Relaxed crystal structures

Mn2FeO5 (Cmcm), relaxed in r2SCAN:
{"group": "Cmcm", "cell": {"a": 3.835, "b": 9.454, "c": 9.557}, "sites": [["Mn", "8f", 0, 0.138, 0.0599], ["Fe", "4c", 0, 0.8021, 0.25], ["O", "4c", 0, 0.2233, 0.25], ["O", "8f", 0, 0.0512, 0.6149], ["O", "8f", 0, 0.3158, 0.5583]]}

LiMnTa2O6 (R3), relaxed in r2SCAN:
{"group": "R3", "cell": {"a": 5.241, "c": 13.974}, "sites": [["Ta", "3a", 0, 0, 0], ["Ta", "3a", 0, 0, 0.503], ["Li", "3a", 0, 0, 0.2879], ["Mn", "3a", 0, 0, 0.7885], ["O", "9b", 0.0543, 0.3422, 0.0772], ["O", "9b", 0.6591, 0.9505, 0.5776]]}

MnScTi2O6 (R3), relaxed in r2SCAN:
{"group": "R3", "cell": {"a": 5.197, "c": 13.918}, "sites": [["Ti", "3a", 0, 0, 0], ["Ti", "3a", 0, 0, 0.5003], ["Sc", "3a", 0, 0, 0.2889], ["Mn", "3a", 0, 0, 0.7861], ["O", "9b", 0.0542, 0.3469, 0.0654], ["O", "9b", 0.6489, 0.9563, 0.5691]]}

Mn4Sc3HfTi8O24 (R3), relaxed in r2SCAN:
{"group": "R3", "cell": {"a": 10.417, "c": 13.951}, "sites": [["Ti", "3a", 0, 0, 0], ["Ti", "9b", 0.5008, 0.0062, -0.0008], ["Ti", "3a", 0, 0, 0.5036], ["Ti", "9b", 0.5004, -0.0048, 0.4987], ["Hf", "3a", 0, 0, 0.2891], ["Sc", "9b", 0.5019, 0.002, 0.291], ["Mn", "3a", 0, 0, 0.7905], ["Mn", "9b", 0.501, 0.0019, 0.7849], ["O", "9b", 0.9758, 0.8274, 0.0656], ["O", "9b", 0.4699, 0.8236, 0.0641], ["O", "9b", 0.9712, 0.322, 0.0675], ["O", "9b", 0.4744, 0.3273, 0.0654], ["O", "9b", 0.6745, 0.5189, 0.5693], ["O", "9b", 0.176, 0.5205, 0.5703], ["O", "9b", 0.6727, 0.0205, 0.5671], ["O", "9b", 0.1762, 0.0223, 0.5693]]}

YMnTi2O6 (P42/nmc), relaxed in r2SCAN:
{"group": "P4_2/nmc", "origin": 2, "cell": {"a": 7.58, "c": 7.571}, "sites": [["Y", "4d", 0.25, 0.25, 0.2154], ["Mn", "2a", 0.75, 0.25, 0.75], ["Mn", "2b", 0.75, 0.25, 0.25], ["Ti", "8e", 0, 0, 0], ["O", "8f", 0.0569, 0.9431, 0.25], ["O", "8g", 0.25, 0.0665, 0.9629], ["O", "8g", 0.25, 0.539, 0.5754]]}

LaMnHfTiO6 (P2/c), relaxed in r2SCAN:
{"group": "P2/c", "cell": {"a": 7.746, "b": 8.039, "c": 11.011, "beta": 134.42}, "sites": [["La", "2e", 0, 0.2276, 0.25], ["La", "2e", 0, 0.7242, 0.25], ["Mn", "2f", 0.5, 0.2511, 0.25], ["Mn", "2f", 0.5, 0.7626, 0.25], ["Hf", "2a", 0, 0, 0], ["Hf", "2b", 0.5, 0.5, 0], ["Ti", "2c", 0, 0.5, 0], ["Ti", "2d", 0.5, 0, 0], ["O", "4g", 0.1146, 0.2478, 0.5593], ["O", "4g", 0.1836, 0.4693, 0.2482], ["O", "4g", 0.1914, 0.0327, 0.9345], ["O", "4g", 0.292, 0.4227, 0.0466], ["O", "4g", 0.2964, 0.0782, 0.2484], ["O", "4g", 0.494, 0.2515, 0.5532]]}

LaMnTi2O6 (Pmn21), relaxed in r2SCAN:
{"group": "Pmn2_1", "cell": {"a": 7.669, "b": 5.518, "c": 5.39}, "sites": [["La", "2a", 0, 0.7836, 0.99], ["Mn", "2a", 0, 0.2945, 0.5189], ["Ti", "4b", 0.7488, 0.7472, 0.4967], ["O", "2a", 0, 0.2354, 0.118], ["O", "2a", 0, 0.718, 0.4238], ["O", "4b", 0.8039, 0.0464, 0.6956], ["O", "4b", 0.7992, 0.5213, 0.7698]]}

LaMnTi2O6 (Pmc21), relaxed in r2SCAN:
{"group": "Pmc2_1", "cell": {"a": 7.762, "b": 5.403, "c": 5.451}, "sites": [["La", "2a", 0, 0.7389, 0.04], ["Mn", "2b", 0.5, 0.7459, 0.9741], ["Ti", "4c", 0.2658, 0.2487, 0.0052], ["O", "2a", 0, 0.8209, 0.4944], ["O", "2b", 0.5, 0.6398, 0.5518], ["O", "4c", 0.2098, 0.4605, 0.2885], ["O", "4c", 0.3029, 0.0614, 0.688]]}

LaMnTi2O6 (Pmc21), relaxed in r2SCAN:
{"group": "Pmc2_1", "cell": {"a": 7.817, "b": 5.428, "c": 5.541}, "sites": [["La", "2a", 0, 0.7395, 0.04], ["Mn", "2b", 0.5, 0.7204, 0.1228], ["Ti", "4c", 0.2611, 0.2466, 0.0184], ["O", "2a", 0, 0.8205, 0.4987], ["O", "2b", 0.5, 0.6452, 0.5097], ["O", "4c", 0.2056, 0.4726, 0.2812], ["O", "4c", 0.2907, 0.0543, 0.6903]]}
